Relaxed structures: P-4m2 HgCdTe2(100) [zincblende (110)] on P-4m2 CdZnTe2(100) [zincblende (110)]

1 cell of HgCdTe2(100) on 1 of CdZnTe2(100), with [010] along [010]; the film is strained by −2.7% and −3.9% in the plane and +3.3% along its normal. The learned potential PET-MAD placed the film on the substrate, for up to three pairs of terminations. DFT then relaxed up to 6 Å on each side of the interface, with the rest of the substrate held and the rest of the film rigid, and the same atoms of each slab alone.

The interface (10 Cd, 5 Hg, 20 Te and 5 Zn atoms), relaxed in r2SCAN+rVV10:
40
Lattice="4.4305 0 0 0 6.3806 0 0 0 57.6" pbc="T T F"
Te 2.211 4.465 6.845
Cd 4.427 5.92 7.564
Te 4.428 1.747 9.21
Zn 2.213 3.23 9.151
Cd 0 0 11.414
Te 2.215 4.653 11.414
Te 0 1.727 13.63
Zn 2.215 3.19 13.63
Cd 0 0 15.845
Te 2.215 4.653 15.845
Te 0 1.727 18.06
Zn 2.215 3.19 18.06
Cd 0 0 20.275
Te 2.215 4.653 20.275
Te 4.428 1.724 22.488
Zn 2.213 3.181 22.477
Te 2.224 4.654 24.675
Cd 0.01 6.378 24.705
Te 0.011 1.729 26.915
Zn 2.225 3.182 26.874
Te 2.23 4.679 29.041
Cd 0.013 6.377 29.127
Hg 2.231 3.2 31.447
Te 0.014 1.48 31.489
Te 2.237 4.673 33.843
Cd 0.023 6.35 33.838
Te 0.024 1.449 36.219
Hg 2.241 3.17 36.222
Te 2.237 4.673 38.603
Cd 0.023 6.35 38.598
Te 0.024 1.449 40.979
Hg 2.241 3.17 40.983
Te 2.237 4.673 43.363
Cd 0.023 6.35 43.358
Te 0.024 1.449 45.739
Hg 2.241 3.17 45.743
Te 2.231 4.738 48.065
Cd 0.016 0.078 48.212
Hg 2.234 2.683 49.882
Te 0.019 1.285 50.755

The strained slab of P-4m2 HgCdTe2(100) [zincblende (110)] alone (5 Cd, 5 Hg and 10 Te atoms), relaxed in r2SCAN+rVV10:
20
Lattice="4.4305 0 0 0 6.3806 0 0 0 35.84" pbc="T T F"
Te 2.24 4.53 6.96
Cd 0.025 5.903 7.844
Hg 2.234 3.327 9.469
Te 0.02 1.559 9.681
Te 2.237 4.673 11.978
Cd 0.023 6.35 11.973
Te 0.024 1.449 14.354
Hg 2.241 3.17 14.357
Te 2.237 4.673 16.738
Cd 0.023 6.35 16.733
Te 0.024 1.449 19.114
Hg 2.241 3.17 19.117
Te 2.237 4.673 21.498
Cd 0.023 6.35 21.493
Te 0.024 1.449 23.874
Hg 2.241 3.17 23.878
Te 2.231 4.738 26.2
Cd 0.016 0.078 26.347
Hg 2.234 2.683 28.017
Te 0.019 1.285 28.89

The interface (10 Cd, 5 Hg, 20 Te and 5 Zn atoms), relaxed in r2SCAN+rVV10:
40
Lattice="4.4305 0 0 0 6.3806 0 0 0 57.6" pbc="T T F"
Te 4.429 1.645 6.709
Zn 2.212 2.778 7.498
Cd 0.002 0.088 9.053
Te 2.215 4.718 9.222
Te 0 1.727 11.377
Zn 2.215 3.19 11.377
Cd 0 0 13.593
Te 2.215 4.653 13.593
Te 0 1.727 15.808
Zn 2.215 3.19 15.808
Cd 0 0 18.023
Te 2.215 4.653 18.023
Te 0 1.727 20.238
Zn 2.215 3.19 20.238
Te 2.217 4.667 22.431
Cd 0.004 0.011 22.462
Zn 2.212 3.191 24.626
Te 4.428 1.738 24.675
Te 2.215 4.686 26.794
Cd 0.001 0.01 26.893
Te 4.429 1.515 29.248
Cd 2.213 3.208 29.187
Hg 4.418 0.011 31.629
Te 2.203 4.675 31.583
Te 4.419 1.533 33.98
Cd 2.205 3.21 33.975
Hg 4.423 0.03 36.359
Te 2.206 4.689 36.356
Te 4.419 1.533 38.74
Cd 2.205 3.21 38.735
Hg 4.423 0.03 41.119
Te 2.206 4.689 41.115
Te 4.419 1.533 43.5
Cd 2.205 3.21 43.495
Hg 4.423 0.03 45.879
Te 2.206 4.689 45.876
Te 4.413 1.598 48.202
Cd 2.198 3.319 48.349
Hg 4.416 5.924 50.019
Te 2.201 4.526 50.891

The interface (10 Cd, 5 Hg, 20 Te and 5 Zn atoms), relaxed in r2SCAN+rVV10:
40
Lattice="4.4305 0 0 0 6.3806 0 0 0 57.6" pbc="T T F"
Te 2.211 4.465 6.828
Cd 4.427 5.92 7.547
Zn 2.213 3.23 9.134
Te 4.428 1.747 9.193
Cd 0 0 11.397
Te 2.215 4.653 11.397
Te 0 1.727 13.613
Zn 2.215 3.19 13.613
Cd 0 0 15.828
Te 2.215 4.653 15.828
Te 0 1.727 18.043
Zn 2.215 3.19 18.043
Cd 0 0 20.258
Te 2.215 4.653 20.258
Te 4.422 1.72 22.477
Zn 2.207 3.18 22.46
Te 2.202 4.661 24.66
Cd 4.417 6.379 24.7
Te 4.408 1.736 26.907
Zn 2.193 3.187 26.857
Te 2.19 4.669 29.041
Hg 4.407 0.003 29.121
Cd 2.181 3.201 31.44
Te 4.396 1.505 31.493
Te 2.177 4.655 33.845
Hg 4.393 6.376 33.849
Te 4.39 1.499 36.23
Cd 2.175 3.176 36.224
Te 2.177 4.655 38.605
Hg 4.393 6.376 38.609
Te 4.39 1.499 40.99
Cd 2.175 3.176 40.984
Te 2.177 4.655 43.365
Hg 4.393 6.376 43.369
Te 4.39 1.499 45.75
Cd 2.175 3.176 45.744
Te 2.174 4.757 48.043
Hg 4.393 0.155 48.254
Cd 2.158 2.725 49.888
Te 4.376 1.333 50.776

The strained slab of P-4m2 HgCdTe2(100) [zincblende (110)] alone (5 Cd, 5 Hg and 10 Te atoms), relaxed in r2SCAN+rVV10:
20
Lattice="4.4305 0 0 0 6.3806 0 0 0 35.84" pbc="T T F"
Te 2.17 4.526 6.962
Hg 4.385 5.888 7.851
Cd 2.171 3.284 9.468
Te 4.386 1.566 9.66
Te 2.17 4.648 11.961
Hg 4.387 6.369 11.965
Te 4.383 1.492 14.346
Cd 2.169 3.168 14.341
Te 2.17 4.648 16.721
Hg 4.387 6.369 16.725
Te 4.383 1.492 19.106
Cd 2.169 3.168 19.101
Te 2.17 4.648 21.481
Hg 4.387 6.369 21.485
Te 4.383 1.492 23.866
Cd 2.169 3.168 23.861
Te 2.168 4.75 26.159
Hg 4.387 0.148 26.37
Cd 2.152 2.717 28.004
Te 4.369 1.326 28.892
